Relaxed point defects in Hf2N (P42/mnm)

Each is one defect in a periodic cell, named by the atoms that it adds and removes. Nearby atoms may have rearranged, and its site needn't be the most stable one. Unless it was free, the lattice is the bulk crystal's, which may come from another functional.

Sb in place of one Hf atom (Hf31N16Sb), relaxed in r2SCAN:
48
Lattice="5.3247 5.3247 -6.4992 5.3247 -5.3247 -6.4992 -5.3247 -5.3247 -6.4992" pbc="T T T"
Hf 4.385 -4.077 -17.907
Hf 3.681 -6.743 -16.334
N 2.789 -7.828 -14.817
Hf 4.329 -4.148 -14.631
N 2.661 -2.69 -14.626
N 7.968 -2.657 -14.617
Hf 3.656 -6.847 -12.997
N 5.313 -5.335 -12.996
Hf 1.673 -3.87 -12.997
Hf 3.666 -1.532 -12.996
Hf 8.926 -1.532 -12.997
N 10.477 -0.114 -12.997
Hf 1.015 -6.537 -11.391
Hf -0.994 -4.16 -11.382
Hf 4.329 -4.148 -11.362
N 2.661 -2.69 -11.367
N 7.968 -2.657 -11.376
Hf 1.013 -1.203 -11.38
Hf 6.29 -1.158 -11.386
Hf 4.315 1.207 -11.357
N 2.789 -7.828 -11.176
Hf -1.65 -6.821 -9.754
N 0.005 -5.325 -9.762
N 0.038 0.036 -9.78
Hf 6.992 1.486 -9.759
Hf 3.681 -6.743 -9.659
Hf 1.667 -3.838 -9.735
Hf 3.675 -1.496 -9.739
N 5.33 0 -9.732
Hf 1.694 1.51 -9.738
Hf 0.965 -6.482 -8.108
Hf -1.01 -4.118 -8.137
Hf 4.385 -4.077 -8.086
N 2.654 -2.661 -8.12
Hf 1.017 -1.155 -8.138
Hf 6.34 -1.212 -8.103
Hf 4.33 1.164 -8.112
N -0.05 -5.315 -6.497
Sb -3.563 -4.099 -6.497
Hf 1.629 -3.811 -6.497
Hf 3.615 -1.464 -6.497
N 5.312 -0.027 -6.497
Hf 1.636 1.49 -6.497
N 2.654 -2.661 -4.874
Hf 1.017 -1.155 -4.856
Hf 1.694 1.51 -3.257
N 0.038 0.036 -3.214
Hf 1.013 -1.203 -1.615

Sb in place of one N atom (Hf32N15Sb), relaxed in r2SCAN:
48
Lattice="5.3247 5.3247 -6.4992 5.3247 -5.3247 -6.4992 -5.3247 -5.3247 -6.4992" pbc="T T T"
Hf 4.332 -3.959 -17.552
Hf 3.619 -6.764 -16.246
N 7.944 -2.704 -14.686
Hf 4.32 -4.111 -14.589
N 2.667 -2.66 -14.584
Hf 3.696 -6.749 -12.996
N 0.005 -5.323 -12.996
Hf 1.632 -3.821 -12.997
Hf 8.776 -1.726 -12.996
Hf 3.577 -1.392 -12.997
Hf 1.016 -6.475 -11.376
Hf -1.006 -4.17 -11.377
Hf 4.32 -4.111 -11.404
N 2.667 -2.66 -11.409
Hf 6.261 -1.224 -11.392
Hf 4.399 1.231 -11.391
N 7.943 -2.704 -11.307
Hf 1.001 -1.362 -11.051
Hf 3.652 -1.443 -9.756
N 5.331 0.003 -9.758
Hf 7.009 1.449 -9.754
Hf -1.673 -6.768 -9.738
Hf 3.618 -6.764 -9.747
N 0.006 -5.322 -9.736
Hf 1.684 -3.876 -9.739
Hf 1.716 1.445 -9.747
N 0.005 0.003 -9.638
Hf 4.331 -3.959 -8.441
N -2.608 -2.614 -8.187
Hf 0.937 -6.549 -8.102
Hf -0.925 -4.093 -8.103
N 2.668 -2.659 -8.087
Hf 1.016 -1.206 -8.089
Hf 6.34 -1.15 -8.118
Hf 4.319 1.155 -8.117
Sb -5.317 -5.322 -6.497
N 0.005 -5.321 -6.497
Hf 1.758 -3.925 -6.497
Hf -3.439 -3.592 -6.497
Hf 3.703 -1.499 -6.497
N 0.005 0.003 -6.497
Hf 1.639 1.432 -6.497
N 2.668 -2.659 -4.908
Hf 1.016 -1.206 -4.905
N -2.608 -2.614 -4.807
N 0.005 0.003 -3.357
Hf 1.715 1.445 -3.248
Hf 1.001 -1.363 -1.944
